Relaxed crystal structures

Zn2SnGeP4 (I-4), relaxed in HSE06:
{"group": "I-4", "cell": {"a": 5.57, "c": 11.048}, "sites": [["Zn", "2a", 0, 0, 0], ["Zn", "2c", 0, 0.5, 0.25], ["Sn", "2b", 0, 0, 0.5], ["Ge", "2d", 0, 0.5, 0.75], ["P", "8g", 0.2353, 0.2452, 0.8695]]}

Rb2HgSnTe4 (I-42m), relaxed in HSE06:
{"group": "I-42m", "cell": {"a": 8.977, "c": 7.512}, "sites": [["Rb", "4c", 0, 0.5, 0], ["Hg", "2a", 0, 0, 0], ["Sn", "2b", 0, 0, 0.5], ["Te", "8i", 0.1669, 0.1669, 0.2628]]}

Rb2HgSnTe4 (I-42m), relaxed in HSEsol:
{"group": "I-42m", "cell": {"a": 8.772, "c": 7.381}, "sites": [["Rb", "4c", 0, 0.5, 0], ["Hg", "2a", 0, 0, 0], ["Sn", "2b", 0, 0, 0.5], ["Te", "8i", 0.1703, 0.1703, 0.2612]]}

K2BaSnTe4 (I-42m), relaxed in HSE06:
{"group": "I-42m", "cell": {"a": 8.558, "c": 8.388}, "sites": [["K", "4c", 0, 0.5, 0], ["Ba", "2a", 0, 0, 0], ["Sn", "2b", 0, 0, 0.5], ["Te", "8i", 0.1876, 0.1876, 0.3093]]}

K2BaSnTe4 (P21212), no spin, relaxed in HSE06:
{"group": "P2_12_12", "cell": {"a": 8.585, "b": 8.382, "c": 8.805}, "sites": [["Ba", "2a", 0, 0, 0.8162], ["Sn", "2b", 0, 0.5, 0.7552], ["K", "2b", 0, 0.5, 0.2593], ["K", "2a", 0, 0, 0.3107], ["Te", "4c", 0.206, 0.3299, 0.9362], ["Te", "4c", 0.8349, 0.2878, 0.5781]]}

K2HgSnTe4 (I-42m), relaxed in HSE06:
{"group": "I-42m", "cell": {"a": 8.745, "c": 7.428}, "sites": [["K", "4c", 0, 0.5, 0], ["Hg", "2a", 0, 0, 0], ["Sn", "2b", 0, 0, 0.5], ["Te", "8i", 0.1726, 0.1726, 0.2629]]}

Tl2Cu2SnTe4 (Fmm2), relaxed in HSE06:
{"group": "Fmm2", "cell": {"a": 11.939, "b": 12.295, "c": 7.209}, "sites": [["Tl", "8b", 0.25, 0.25, 0], ["Cu", "8d", 0.1129, 0, 0.0869], ["Sn", "4a", 0, 0, 0.5067], ["Te", "8c", 0, 0.1673, 0.2454], ["Te", "8d", 0.182, 0, 0.7447]]}

MgSnP2 (I-42d), relaxed in HSE06:
{"group": "I-42d", "cell": {"a": 5.896, "c": 11.475}, "sites": [["Mg", "4a", 0, 0, 0], ["Sn", "4b", 0, 0, 0.5], ["P", "8d", 0.2548, 0.25, 0.125]]}

MgSnAs2 (I-42d), relaxed in HSE06:
{"group": "I-42d", "cell": {"a": 6.094, "c": 11.917}, "sites": [["Mg", "4a", 0, 0, 0], ["Sn", "4b", 0, 0, 0.5], ["As", "8d", 0.2514, 0.25, 0.125]]}

BeSnAs2 (I-42d), relaxed in HSE06:
{"group": "I-42d", "cell": {"a": 5.601, "c": 11.268}, "sites": [["Be", "4a", 0, 0, 0], ["Sn", "4b", 0, 0, 0.5], ["As", "8d", 0.1974, 0.25, 0.125]]}
